Relaxed structures from a DFT study of an adlayer of OH on Mo/N-terminated β-Mo2N(001)

They can include metastable forms and reference structures, such as a clean host or a free molecule. Learned potentials proposed many of the starting structures, and made any amorphous part.

A slab (HMo72N36O), relaxed in rev-vdW-DF2 with the first 72 atoms held:
110
Lattice="12.0037 0 0 -3.0009 9.0027 0 0 0 25" pbc="T T F"
Mo 1.511 1.5 6
Mo 7.512 1.5 6
Mo -1.49 4.501 6
Mo 4.511 4.501 6
Mo 1.51 7.502 6
Mo 7.512 7.502 6
N 0.01 0 6.094
N 6.012 0 6.094
N 3.011 3.001 6.094
N 9.013 3.001 6.094
N 0.01 6.002 6.094
N 6.012 6.002 6.094
Mo 4.511 1.5 6.188
Mo 10.513 1.5 6.188
Mo 1.511 4.501 6.188
Mo 7.512 4.501 6.188
Mo -1.49 7.502 6.188
Mo 4.511 7.502 6.188
Mo 3.011 0 7.997
Mo 9.013 0 7.997
Mo 0.01 3.001 7.997
Mo 6.012 3.001 7.997
Mo 3.011 6.002 7.997
Mo 9.013 6.002 7.997
N 1.511 1.5 8.091
N 7.512 1.5 8.091
N -1.49 4.501 8.091
N 4.511 4.501 8.091
N 1.51 7.502 8.091
N 7.512 7.502 8.091
Mo 0.01 0 8.185
Mo 6.012 0 8.185
Mo 3.011 3.001 8.185
Mo 9.013 3.001 8.185
Mo 0.01 6.002 8.185
Mo 6.012 6.002 8.185
Mo 4.511 1.5 9.993
Mo 10.513 1.5 9.993
Mo 1.511 4.501 9.993
Mo 7.512 4.501 9.993
Mo -1.49 7.502 9.993
Mo 4.511 7.502 9.993
N 3.011 0 10.088
N 9.013 0 10.088
N 0.01 3.001 10.088
N 6.012 3.001 10.088
N 3.011 6.002 10.088
N 9.013 6.002 10.088
Mo 1.511 1.5 10.182
Mo 7.512 1.5 10.182
Mo -1.49 4.501 10.182
Mo 4.511 4.501 10.182
Mo 1.51 7.502 10.182
Mo 7.512 7.502 10.182
Mo 0.01 0 11.99
Mo 6.012 0 11.99
Mo 3.011 3.001 11.99
Mo 9.013 3.001 11.99
Mo 0.01 6.002 11.99
Mo 6.012 6.002 11.99
N 4.511 1.5 12.084
N 10.513 1.5 12.084
N 1.511 4.501 12.084
N 7.512 4.501 12.084
N -1.49 7.502 12.084
N 4.511 7.502 12.084
Mo 3.011 0 12.178
Mo 9.013 0 12.178
Mo 0.01 3.001 12.178
Mo 6.012 3.001 12.178
Mo 3.011 6.002 12.178
Mo 9.013 6.002 12.178
N 3.021 2.996 14.049
N 0.004 -0.001 14.058
Mo 1.516 1.498 14.095
N 9.008 3.009 14.058
N 0.018 6.006 14.056
N 6.01 6.005 14.069
N 3.015 9 14.067
Mo 7.504 1.507 14.161
Mo -1.502 4.511 14.151
Mo 4.51 4.501 14.164
Mo 1.499 7.522 14.178
Mo 7.509 7.538 14.184
Mo 4.537 1.521 14.258
Mo 10.517 1.485 14.255
Mo 1.514 4.497 14.255
Mo 7.511 4.497 14.266
Mo -1.474 7.499 14.254
Mo 4.526 7.508 14.273
Mo 9.019 0 15.995
Mo -0.006 3.017 15.957
Mo 3.048 3.045 16.047
Mo 6.008 2.99 15.986
Mo 0.05 5.946 16.05
Mo 3.006 6.003 15.987
Mo 8.999 5.978 15.964
Mo -0.096 8.954 16.042
Mo 9.039 2.97 16.052
Mo 6.021 5.997 16.066
Mo -2.9 8.927 16.107
Mo 3 8.997 16.062
N 1.499 1.598 16.183
N 7.509 1.497 16.329
N 4.535 4.52 16.343
N 10.49 4.512 16.327
N 1.51 7.494 16.34
N 7.507 7.503 16.343
O -1.493 8.591 17.706
H -1.466 7.687 18.074

A slab (HMo72N36O), relaxed in rev-vdW-DF2 with the first 72 atoms held:
110
Lattice="12.0037 0 0 -3.0009 9.0027 0 0 0 25" pbc="T T F"
Mo 1.511 1.5 6
Mo 7.512 1.5 6
Mo -1.49 4.501 6
Mo 4.511 4.501 6
Mo 1.51 7.502 6
Mo 7.512 7.502 6
N 0.01 0 6.094
N 6.012 0 6.094
N 3.011 3.001 6.094
N 9.013 3.001 6.094
N 0.01 6.002 6.094
N 6.012 6.002 6.094
Mo 4.511 1.5 6.188
Mo 10.513 1.5 6.188
Mo 1.511 4.501 6.188
Mo 7.512 4.501 6.188
Mo -1.49 7.502 6.188
Mo 4.511 7.502 6.188
Mo 3.011 0 7.997
Mo 9.013 0 7.997
Mo 0.01 3.001 7.997
Mo 6.012 3.001 7.997
Mo 3.011 6.002 7.997
Mo 9.013 6.002 7.997
N 1.511 1.5 8.091
N 7.512 1.5 8.091
N -1.49 4.501 8.091
N 4.511 4.501 8.091
N 1.51 7.502 8.091
N 7.512 7.502 8.091
Mo 0.01 0 8.185
Mo 6.012 0 8.185
Mo 3.011 3.001 8.185
Mo 9.013 3.001 8.185
Mo 0.01 6.002 8.185
Mo 6.012 6.002 8.185
Mo 4.511 1.5 9.993
Mo 10.513 1.5 9.993
Mo 1.511 4.501 9.993
Mo 7.512 4.501 9.993
Mo -1.49 7.502 9.993
Mo 4.511 7.502 9.993
N 3.011 0 10.088
N 9.013 0 10.088
N 0.01 3.001 10.088
N 6.012 3.001 10.088
N 3.011 6.002 10.088
N 9.013 6.002 10.088
Mo 1.511 1.5 10.182
Mo 7.512 1.5 10.182
Mo -1.49 4.501 10.182
Mo 4.511 4.501 10.182
Mo 1.51 7.502 10.182
Mo 7.512 7.502 10.182
Mo 0.01 0 11.99
Mo 6.012 0 11.99
Mo 3.011 3.001 11.99
Mo 9.013 3.001 11.99
Mo 0.01 6.002 11.99
Mo 6.012 6.002 11.99
N 4.511 1.5 12.084
N 10.513 1.5 12.084
N 1.511 4.501 12.084
N 7.512 4.501 12.084
N -1.49 7.502 12.084
N 4.511 7.502 12.084
Mo 3.011 0 12.178
Mo 9.013 0 12.178
Mo 0.01 3.001 12.178
Mo 6.012 3.001 12.178
Mo 3.011 6.002 12.178
Mo 9.013 6.002 12.178
N 0.006 0.005 14.061
N 3.017 3.004 14.057
N 9.01 3.002 14.068
N 0.004 6.002 14.053
N 6.016 5.999 14.066
Mo 1.51 7.508 14.095
N 3.02 8.999 14.052
Mo 1.495 1.511 14.158
Mo 7.509 1.5 14.165
Mo -1.493 4.535 14.18
Mo 4.503 4.521 14.174
Mo 7.504 7.51 14.163
Mo 4.511 1.495 14.26
Mo 10.516 1.499 14.269
Mo 1.526 4.495 14.251
Mo 7.526 4.504 14.273
Mo -1.48 7.484 14.26
Mo 4.536 7.52 14.259
Mo 2.993 0.012 15.964
Mo 3.055 2.949 16.049
Mo -0.008 2.977 15.96
Mo 6.006 3.001 15.987
Mo 2.902 5.949 16.024
Mo 9.016 5.997 15.995
Mo 6.007 8.991 15.985
Mo 6.055 0.039 16.051
Mo 9.022 2.998 16.064
Mo 0.117 5.922 16.102
Mo 6.011 5.994 16.062
Mo -2.961 8.97 16.055
N 1.501 7.599 16.192
N 1.489 1.519 16.333
N 7.537 1.52 16.344
N -1.49 4.506 16.338
N 4.512 4.495 16.333
N 7.513 7.501 16.332
O 1.532 5.421 17.695
H 1.556 6.112 18.384

A slab (HMo72N36O), relaxed in rev-vdW-DF2 with the first 72 atoms held:
110
Lattice="12.0037 0 0 -3.0009 9.0027 0 0 0 25" pbc="T T F"
Mo 1.511 1.5 6
Mo 7.512 1.5 6
Mo -1.49 4.501 6
Mo 4.511 4.501 6
Mo 1.51 7.502 6
Mo 7.512 7.502 6
N 0.01 0 6.094
N 6.012 0 6.094
N 3.011 3.001 6.094
N 9.013 3.001 6.094
N 0.01 6.002 6.094
N 6.012 6.002 6.094
Mo 4.511 1.5 6.188
Mo 10.513 1.5 6.188
Mo 1.511 4.501 6.188
Mo 7.512 4.501 6.188
Mo -1.49 7.502 6.188
Mo 4.511 7.502 6.188
Mo 3.011 0 7.997
Mo 9.013 0 7.997
Mo 0.01 3.001 7.997
Mo 6.012 3.001 7.997
Mo 3.011 6.002 7.997
Mo 9.013 6.002 7.997
N 1.511 1.5 8.091
N 7.512 1.5 8.091
N -1.49 4.501 8.091
N 4.511 4.501 8.091
N 1.51 7.502 8.091
N 7.512 7.502 8.091
Mo 0.01 0 8.185
Mo 6.012 0 8.185
Mo 3.011 3.001 8.185
Mo 9.013 3.001 8.185
Mo 0.01 6.002 8.185
Mo 6.012 6.002 8.185
Mo 4.511 1.5 9.993
Mo 10.513 1.5 9.993
Mo 1.511 4.501 9.993
Mo 7.512 4.501 9.993
Mo -1.49 7.502 9.993
Mo 4.511 7.502 9.993
N 3.011 0 10.088
N 9.013 0 10.088
N 0.01 3.001 10.088
N 6.012 3.001 10.088
N 3.011 6.002 10.088
N 9.013 6.002 10.088
Mo 1.511 1.5 10.182
Mo 7.512 1.5 10.182
Mo -1.49 4.501 10.182
Mo 4.511 4.501 10.182
Mo 1.51 7.502 10.182
Mo 7.512 7.502 10.182
Mo 0.01 0 11.99
Mo 6.012 0 11.99
Mo 3.011 3.001 11.99
Mo 9.013 3.001 11.99
Mo 0.01 6.002 11.99
Mo 6.012 6.002 11.99
N 4.511 1.5 12.084
N 10.513 1.5 12.084
N 1.511 4.501 12.084
N 7.512 4.501 12.084
N -1.49 7.502 12.084
N 4.511 7.502 12.084
Mo 3.011 0 12.178
Mo 9.013 0 12.178
Mo 0.01 3.001 12.178
Mo 6.012 3.001 12.178
Mo 3.011 6.002 12.178
Mo 9.013 6.002 12.178
N 0.012 0.001 14.027
N 6.01 0 14.064
Mo 1.496 1.488 14.135
N 3.015 3.003 14.057
N 9.013 3.001 14.064
N 0.009 6.001 14.065
N 6.011 6.004 14.06
Mo 7.529 7.519 14.148
Mo 7.515 1.501 14.162
Mo -1.489 4.499 14.167
Mo 4.513 4.502 14.162
Mo 1.505 7.503 14.166
Mo 4.499 1.489 14.261
Mo 10.524 1.486 14.272
Mo 1.5 4.491 14.265
Mo 7.52 4.51 14.264
Mo -1.501 7.516 14.273
Mo 4.523 7.513 14.261
Mo 3.031 0.024 15.969
Mo 0.027 3.021 15.967
Mo 6.015 2.993 15.975
Mo 3.008 6.011 15.974
Mo 8.999 5.974 15.966
Mo 5.983 8.981 15.969
Mo 6.012 -0.001 16.059
Mo 3.03 3.025 16.052
Mo 9.005 3.004 16.057
Mo 0.017 5.997 16.058
Mo 5.995 5.98 16.057
Mo 9.004 8.993 16.171
N 1.526 1.518 16.256
N 7.511 1.498 16.332
N -1.489 4.499 16.341
N 4.511 4.502 16.332
N 1.508 7.505 16.334
N 7.497 7.483 16.279
O 0.048 0.04 18.122
H 8.437 8.442 18.581

A slab (HMo72N36O), relaxed in rev-vdW-DF2 with the first 72 atoms held:
110
Lattice="12.0037 0 0 -3.0009 9.0027 0 0 0 25" pbc="T T F"
Mo 1.511 1.5 6
Mo 7.512 1.5 6
Mo -1.49 4.501 6
Mo 4.511 4.501 6
Mo 1.51 7.502 6
Mo 7.512 7.502 6
N 0.01 0 6.094
N 6.012 0 6.094
N 3.011 3.001 6.094
N 9.013 3.001 6.094
N 0.01 6.002 6.094
N 6.012 6.002 6.094
Mo 4.511 1.5 6.188
Mo 10.513 1.5 6.188
Mo 1.511 4.501 6.188
Mo 7.512 4.501 6.188
Mo -1.49 7.502 6.188
Mo 4.511 7.502 6.188
Mo 3.011 0 7.997
Mo 9.013 0 7.997
Mo 0.01 3.001 7.997
Mo 6.012 3.001 7.997
Mo 3.011 6.002 7.997
Mo 9.013 6.002 7.997
N 1.511 1.5 8.091
N 7.512 1.5 8.091
N -1.49 4.501 8.091
N 4.511 4.501 8.091
N 1.51 7.502 8.091
N 7.512 7.502 8.091
Mo 0.01 0 8.185
Mo 6.012 0 8.185
Mo 3.011 3.001 8.185
Mo 9.013 3.001 8.185
Mo 0.01 6.002 8.185
Mo 6.012 6.002 8.185
Mo 4.511 1.5 9.993
Mo 10.513 1.5 9.993
Mo 1.511 4.501 9.993
Mo 7.512 4.501 9.993
Mo -1.49 7.502 9.993
Mo 4.511 7.502 9.993
N 3.011 0 10.088
N 9.013 0 10.088
N 0.01 3.001 10.088
N 6.012 3.001 10.088
N 3.011 6.002 10.088
N 9.013 6.002 10.088
Mo 1.511 1.5 10.182
Mo 7.512 1.5 10.182
Mo -1.49 4.501 10.182
Mo 4.511 4.501 10.182
Mo 1.51 7.502 10.182
Mo 7.512 7.502 10.182
Mo 0.01 0 11.99
Mo 6.012 0 11.99
Mo 3.011 3.001 11.99
Mo 9.013 3.001 11.99
Mo 0.01 6.002 11.99
Mo 6.012 6.002 11.99
N 4.511 1.5 12.084
N 10.513 1.5 12.084
N 1.511 4.501 12.084
N 7.512 4.501 12.084
N -1.49 7.502 12.084
N 4.511 7.502 12.084
Mo 3.011 0 12.178
Mo 9.013 0 12.178
Mo 0.01 3.001 12.178
Mo 6.012 3.001 12.178
Mo 3.011 6.002 12.178
Mo 9.013 6.002 12.178
N 3.009 2.999 14.027
N 6.011 -0.001 14.064
Mo 1.524 1.513 14.131
N 9.013 3.001 14.064
N 0.011 6.002 14.065
N 6.012 5.999 14.061
N -2.996 9 14.056
Mo 7.509 1.501 14.163
Mo -1.485 4.5 14.166
Mo 4.493 4.484 14.152
Mo 1.509 7.505 14.167
Mo 7.512 7.503 14.162
Mo 4.501 1.515 14.272
Mo 10.526 1.513 14.261
Mo 1.521 4.488 14.273
Mo 7.501 4.491 14.261
Mo -1.48 7.513 14.265
Mo 4.504 7.493 14.264
Mo 9.009 0.007 15.975
Mo -0.01 2.976 15.969
Mo 6.041 3.022 15.969
Mo 3.023 6.03 15.966
Mo 9.015 5.992 15.975
Mo -0.009 8.983 15.966
Mo 9.014 3.001 16.059
Mo 0.004 6.007 16.058
Mo 6.029 6.024 16.058
Mo 3.02 9.001 16.057
Mo 8.995 8.979 16.052
Mo 3.024 3.015 16.172
N 1.498 1.486 16.251
N 7.513 1.503 16.333
N -1.488 4.499 16.334
N 4.53 4.523 16.283
N 1.51 7.506 16.341
N 7.513 7.503 16.332
O 2.969 2.967 18.122
H 3.575 3.575 18.582

A slab (H4Mo72N36O4), relaxed in rev-vdW-DF2 with the first 72 atoms held:
116
Lattice="12.0037 0 0 -3.0009 9.0027 0 0 0 25" pbc="T T F"
Mo 1.511 1.5 6
Mo 7.512 1.5 6
Mo -1.49 4.501 6
Mo 4.511 4.501 6
Mo 1.51 7.502 6
Mo 7.512 7.502 6
N 0.01 0 6.094
N 6.012 0 6.094
N 3.011 3.001 6.094
N 9.013 3.001 6.094
N 0.01 6.002 6.094
N 6.012 6.002 6.094
Mo 4.511 1.5 6.188
Mo 10.513 1.5 6.188
Mo 1.511 4.501 6.188
Mo 7.512 4.501 6.188
Mo -1.49 7.502 6.188
Mo 4.511 7.502 6.188
Mo 3.011 0 7.997
Mo 9.013 0 7.997
Mo 0.01 3.001 7.997
Mo 6.012 3.001 7.997
Mo 3.011 6.002 7.997
Mo 9.013 6.002 7.997
N 1.511 1.5 8.091
N 7.512 1.5 8.091
N -1.49 4.501 8.091
N 4.511 4.501 8.091
N 1.51 7.502 8.091
N 7.512 7.502 8.091
Mo 0.01 0 8.185
Mo 6.012 0 8.185
Mo 3.011 3.001 8.185
Mo 9.013 3.001 8.185
Mo 0.01 6.002 8.185
Mo 6.012 6.002 8.185
Mo 4.511 1.5 9.993
Mo 10.513 1.5 9.993
Mo 1.511 4.501 9.993
Mo 7.512 4.501 9.993
Mo -1.49 7.502 9.993
Mo 4.511 7.502 9.993
N 3.011 0 10.088
N 9.013 0 10.088
N 0.01 3.001 10.088
N 6.012 3.001 10.088
N 3.011 6.002 10.088
N 9.013 6.002 10.088
Mo 1.511 1.5 10.182
Mo 7.512 1.5 10.182
Mo -1.49 4.501 10.182
Mo 4.511 4.501 10.182
Mo 1.51 7.502 10.182
Mo 7.512 7.502 10.182
Mo 0.01 0 11.99
Mo 6.012 0 11.99
Mo 3.011 3.001 11.99
Mo 9.013 3.001 11.99
Mo 0.01 6.002 11.99
Mo 6.012 6.002 11.99
N 4.511 1.5 12.084
N 10.513 1.5 12.084
N 1.511 4.501 12.084
N 7.512 4.501 12.084
N -1.49 7.502 12.084
N 4.511 7.502 12.084
Mo 3.011 0 12.178
Mo 9.013 0 12.178
Mo 0.01 3.001 12.178
Mo 6.012 3.001 12.178
Mo 3.011 6.002 12.178
Mo 9.013 6.002 12.178
Mo 1.513 1.488 14
Mo 7.514 1.488 14.001
N -2.991 8.988 14.03
N 3.011 8.988 14.03
N 3.004 3.004 14.074
N 9.005 3.004 14.074
N -0.003 6.001 14.077
N 5.999 6.001 14.077
Mo 4.515 1.464 14.246
Mo 10.516 1.463 14.246
Mo 4.449 4.517 14.198
Mo 10.451 4.517 14.198
Mo 1.513 7.52 14.186
Mo 7.514 7.521 14.186
Mo 1.528 4.512 14.265
Mo 7.529 4.511 14.264
Mo -1.529 7.481 14.255
Mo 4.472 7.481 14.255
Mo 0.04 3.047 15.911
Mo 6.042 3.047 15.911
Mo 3.047 0.123 15.985
Mo 9.049 0.123 15.985
N 1.43 1.524 16.046
N 7.431 1.524 16.046
Mo 3.002 5.985 15.998
Mo 9.004 5.985 15.998
Mo 3.139 2.924 16.113
Mo 9.141 2.923 16.113
Mo 0.012 5.989 16.061
Mo 6.014 5.989 16.061
Mo 2.953 8.94 16.131
Mo 8.955 8.941 16.132
N -1.487 4.528 16.386
N 4.514 4.528 16.386
N 1.458 7.459 16.351
N 7.461 7.458 16.351
O 3.405 1.448 17.645
O 9.406 1.449 17.644
H 4.299 1.244 18.034
H 10.3 1.245 18.035
O 5.835 0.346 18.08
O 11.837 0.348 18.08
H 0.637 0.758 18.447
H 6.639 0.757 18.449

A slab (H4Mo72N36O4), relaxed in rev-vdW-DF2 with the first 72 atoms held:
116
Lattice="12.0037 0 0 -3.0009 9.0027 0 0 0 25" pbc="T T F"
Mo 1.511 1.5 6
Mo 7.512 1.5 6
Mo -1.49 4.501 6
Mo 4.511 4.501 6
Mo 1.51 7.502 6
Mo 7.512 7.502 6
N 0.01 0 6.094
N 6.012 0 6.094
N 3.011 3.001 6.094
N 9.013 3.001 6.094
N 0.01 6.002 6.094
N 6.012 6.002 6.094
Mo 4.511 1.5 6.188
Mo 10.513 1.5 6.188
Mo 1.511 4.501 6.188
Mo 7.512 4.501 6.188
Mo -1.49 7.502 6.188
Mo 4.511 7.502 6.188
Mo 3.011 0 7.997
Mo 9.013 0 7.997
Mo 0.01 3.001 7.997
Mo 6.012 3.001 7.997
Mo 3.011 6.002 7.997
Mo 9.013 6.002 7.997
N 1.511 1.5 8.091
N 7.512 1.5 8.091
N -1.49 4.501 8.091
N 4.511 4.501 8.091
N 1.51 7.502 8.091
N 7.512 7.502 8.091
Mo 0.01 0 8.185
Mo 6.012 0 8.185
Mo 3.011 3.001 8.185
Mo 9.013 3.001 8.185
Mo 0.01 6.002 8.185
Mo 6.012 6.002 8.185
Mo 4.511 1.5 9.993
Mo 10.513 1.5 9.993
Mo 1.511 4.501 9.993
Mo 7.512 4.501 9.993
Mo -1.49 7.502 9.993
Mo 4.511 7.502 9.993
N 3.011 0 10.088
N 9.013 0 10.088
N 0.01 3.001 10.088
N 6.012 3.001 10.088
N 3.011 6.002 10.088
N 9.013 6.002 10.088
Mo 1.511 1.5 10.182
Mo 7.512 1.5 10.182
Mo -1.49 4.501 10.182
Mo 4.511 4.501 10.182
Mo 1.51 7.502 10.182
Mo 7.512 7.502 10.182
Mo 0.01 0 11.99
Mo 6.012 0 11.99
Mo 3.011 3.001 11.99
Mo 9.013 3.001 11.99
Mo 0.01 6.002 11.99
Mo 6.012 6.002 11.99
N 4.511 1.5 12.084
N 10.513 1.5 12.084
N 1.511 4.501 12.084
N 7.512 4.501 12.084
N -1.49 7.502 12.084
N 4.511 7.502 12.084
Mo 3.011 0 12.178
Mo 9.013 0 12.178
Mo 0.01 3.001 12.178
Mo 6.012 3.001 12.178
Mo 3.011 6.002 12.178
Mo 9.013 6.002 12.178
N 0.028 0.004 14.047
N 6.019 6 14.048
N 3.012 8.996 14.049
Mo 7.511 1.51 14.123
N 3.019 3.009 14.062
N 9.022 2.994 14.056
N 0.012 5.99 14.056
Mo 1.515 7.52 14.102
Mo 7.505 7.523 14.123
Mo 1.485 1.542 14.171
Mo 4.543 1.49 14.245
Mo 10.563 1.514 14.242
Mo -1.502 4.542 14.182
Mo 1.57 4.524 14.245
Mo 7.547 4.483 14.237
Mo 4.502 4.558 14.192
Mo -1.434 7.509 14.239
Mo 4.57 7.508 14.236
Mo -0.085 2.933 16.039
Mo 3.078 2.906 16.048
Mo 5.978 2.982 15.958
Mo 2.906 5.929 16.032
Mo 8.906 5.967 16.047
Mo -2.868 8.942 16.031
Mo 0.015 9.002 15.971
Mo 5.916 8.955 16
Mo 9.189 2.961 16.097
Mo 6.149 5.881 16.095
Mo 0.148 5.964 16.1
Mo 3.192 8.985 16.091
N 7.53 1.636 16.232
N 1.542 7.613 16.195
N 7.502 7.592 16.225
N -1.46 4.615 16.283
N 1.526 1.505 16.358
N 4.497 4.5 16.353
O 10.543 2.511 17.704
O 7.501 5.529 17.704
O 1.544 5.588 17.717
O 4.585 8.564 17.695
H 10.523 1.599 18.051
H 7.543 4.636 18.096
H 1.53 4.689 18.096
H 4.59 7.669 18.082

A slab (H4Mo72N36O4), relaxed in rev-vdW-DF2 with the first 72 atoms held:
116
Lattice="12.0037 0 0 -3.0009 9.0027 0 0 0 25" pbc="T T F"
Mo 1.511 1.5 6
Mo 7.512 1.5 6
Mo -1.49 4.501 6
Mo 4.511 4.501 6
Mo 1.51 7.502 6
Mo 7.512 7.502 6
N 0.01 0 6.094
N 6.012 0 6.094
N 3.011 3.001 6.094
N 9.013 3.001 6.094
N 0.01 6.002 6.094
N 6.012 6.002 6.094
Mo 4.511 1.5 6.188
Mo 10.513 1.5 6.188
Mo 1.511 4.501 6.188
Mo 7.512 4.501 6.188
Mo -1.49 7.502 6.188
Mo 4.511 7.502 6.188
Mo 3.011 0 7.997
Mo 9.013 0 7.997
Mo 0.01 3.001 7.997
Mo 6.012 3.001 7.997
Mo 3.011 6.002 7.997
Mo 9.013 6.002 7.997
N 1.511 1.5 8.091
N 7.512 1.5 8.091
N -1.49 4.501 8.091
N 4.511 4.501 8.091
N 1.51 7.502 8.091
N 7.512 7.502 8.091
Mo 0.01 0 8.185
Mo 6.012 0 8.185
Mo 3.011 3.001 8.185
Mo 9.013 3.001 8.185
Mo 0.01 6.002 8.185
Mo 6.012 6.002 8.185
Mo 4.511 1.5 9.993
Mo 10.513 1.5 9.993
Mo 1.511 4.501 9.993
Mo 7.512 4.501 9.993
Mo -1.49 7.502 9.993
Mo 4.511 7.502 9.993
N 3.011 0 10.088
N 9.013 0 10.088
N 0.01 3.001 10.088
N 6.012 3.001 10.088
N 3.011 6.002 10.088
N 9.013 6.002 10.088
Mo 1.511 1.5 10.182
Mo 7.512 1.5 10.182
Mo -1.49 4.501 10.182
Mo 4.511 4.501 10.182
Mo 1.51 7.502 10.182
Mo 7.512 7.502 10.182
Mo 0.01 0 11.99
Mo 6.012 0 11.99
Mo 3.011 3.001 11.99
Mo 9.013 3.001 11.99
Mo 0.01 6.002 11.99
Mo 6.012 6.002 11.99
N 4.511 1.5 12.084
N 10.513 1.5 12.084
N 1.511 4.501 12.084
N 7.512 4.501 12.084
N -1.49 7.502 12.084
N 4.511 7.502 12.084
Mo 3.011 0 12.178
Mo 9.013 0 12.178
Mo 0.01 3.001 12.178
Mo 6.012 3.001 12.178
Mo 3.011 6.002 12.178
Mo 9.013 6.002 12.178
N 11.999 0.005 14.038
N -0.004 6.001 14.034
N 6.018 5.984 14.029
Mo 1.505 7.496 13.977
Mo 1.484 1.537 14.108
N 3.011 3.005 14.066
N 9.006 2.998 14.081
Mo 7.499 7.487 14.141
N 3.007 8.998 14.076
Mo 7.476 1.489 14.201
Mo 10.469 1.458 14.247
Mo -1.459 4.497 14.199
Mo 1.46 4.495 14.239
Mo 4.528 4.474 14.184
Mo -1.483 7.493 14.238
Mo 4.526 1.519 14.254
Mo 7.483 4.487 14.275
Mo 4.537 7.48 14.257
Mo 3.014 0.002 15.895
Mo 9.072 0.037 15.967
Mo 5.991 2.983 16.012
Mo 9.033 6.003 15.964
Mo 3.061 6.128 15.954
N 1.445 7.521 16.026
Mo -2.971 8.96 16.024
Mo 0.1 3.021 16.055
Mo 9.025 2.985 16.067
Mo 2.884 3.086 16.11
Mo -0.061 5.976 16.133
Mo 3.116 8.95 16.11
N 1.519 1.42 16.214
Mo 6.013 6.008 16.155
N 4.501 4.486 16.3
N 7.524 7.496 16.279
N 7.54 1.508 16.379
N 10.465 4.463 16.365
O 1.449 3.486 17.638
O 3.379 7.434 17.626
H 1.242 4.388 18.014
H 4.266 7.211 18.026
O 0.347 5.88 18.079
O 5.767 6.28 18.123
H 0.943 6.586 18.393
H 6.496 6.756 18.559

A slab (H4Mo72N36O4), relaxed in rev-vdW-DF2 with the first 72 atoms held:
116
Lattice="12.0037 0 0 -3.0009 9.0027 0 0 0 25" pbc="T T F"
Mo 1.511 1.5 6
Mo 7.512 1.5 6
Mo -1.49 4.501 6
Mo 4.511 4.501 6
Mo 1.51 7.502 6
Mo 7.512 7.502 6
N 0.01 0 6.094
N 6.012 0 6.094
N 3.011 3.001 6.094
N 9.013 3.001 6.094
N 0.01 6.002 6.094
N 6.012 6.002 6.094
Mo 4.511 1.5 6.188
Mo 10.513 1.5 6.188
Mo 1.511 4.501 6.188
Mo 7.512 4.501 6.188
Mo -1.49 7.502 6.188
Mo 4.511 7.502 6.188
Mo 3.011 0 7.997
Mo 9.013 0 7.997
Mo 0.01 3.001 7.997
Mo 6.012 3.001 7.997
Mo 3.011 6.002 7.997
Mo 9.013 6.002 7.997
N 1.511 1.5 8.091
N 7.512 1.5 8.091
N -1.49 4.501 8.091
N 4.511 4.501 8.091
N 1.51 7.502 8.091
N 7.512 7.502 8.091
Mo 0.01 0 8.185
Mo 6.012 0 8.185
Mo 3.011 3.001 8.185
Mo 9.013 3.001 8.185
Mo 0.01 6.002 8.185
Mo 6.012 6.002 8.185
Mo 4.511 1.5 9.993
Mo 10.513 1.5 9.993
Mo 1.511 4.501 9.993
Mo 7.512 4.501 9.993
Mo -1.49 7.502 9.993
Mo 4.511 7.502 9.993
N 3.011 0 10.088
N 9.013 0 10.088
N 0.01 3.001 10.088
N 6.012 3.001 10.088
N 3.011 6.002 10.088
N 9.013 6.002 10.088
Mo 1.511 1.5 10.182
Mo 7.512 1.5 10.182
Mo -1.49 4.501 10.182
Mo 4.511 4.501 10.182
Mo 1.51 7.502 10.182
Mo 7.512 7.502 10.182
Mo 0.01 0 11.99
Mo 6.012 0 11.99
Mo 3.011 3.001 11.99
Mo 9.013 3.001 11.99
Mo 0.01 6.002 11.99
Mo 6.012 6.002 11.99
N 4.511 1.5 12.084
N 10.513 1.5 12.084
N 1.511 4.501 12.084
N 7.512 4.501 12.084
N -1.49 7.502 12.084
N 4.511 7.502 12.084
Mo 3.011 0 12.178
Mo 9.013 0 12.178
Mo 0.01 3.001 12.178
Mo 6.012 3.001 12.178
Mo 3.011 6.002 12.178
Mo 9.013 6.002 12.178
N 3.018 2.993 14.047
N 9.02 2.993 14.047
Mo 1.508 1.546 14.138
Mo 7.509 1.546 14.138
Mo -1.494 4.493 14.119
Mo 4.507 4.493 14.119
N 0.025 6.006 14.052
N 6.027 6.006 14.052
N -2.982 8.999 14.061
N 3.02 8.999 14.061
Mo 4.574 1.508 14.236
Mo 10.576 1.508 14.236
Mo 1.562 4.508 14.237
Mo 7.564 4.509 14.237
Mo -1.456 7.496 14.248
Mo 4.546 7.496 14.248
Mo 1.496 7.564 14.196
Mo 7.498 7.564 14.195
Mo -0.076 2.959 16.046
Mo 5.926 2.958 16.046
Mo 0.122 5.95 16.035
Mo 6.124 5.95 16.035
Mo 2.98 5.981 15.951
Mo 8.982 5.981 15.951
Mo -0.105 8.94 16.041
Mo 5.897 8.94 16.041
Mo 3.196 2.96 16.096
Mo 9.197 2.96 16.096
Mo -2.89 8.884 16.102
Mo 3.112 8.884 16.102
N 1.512 1.586 16.22
N 7.514 1.586 16.22
N -1.482 4.62 16.242
N 4.52 4.62 16.242
N 1.509 7.511 16.373
N 7.511 7.511 16.373
O 4.557 2.551 17.711
O 10.559 2.551 17.711
O -1.502 8.527 17.699
O 4.5 8.527 17.699
H 4.561 1.66 18.107
H 10.563 1.66 18.107
H -1.478 7.619 18.062
H 4.524 7.62 18.062
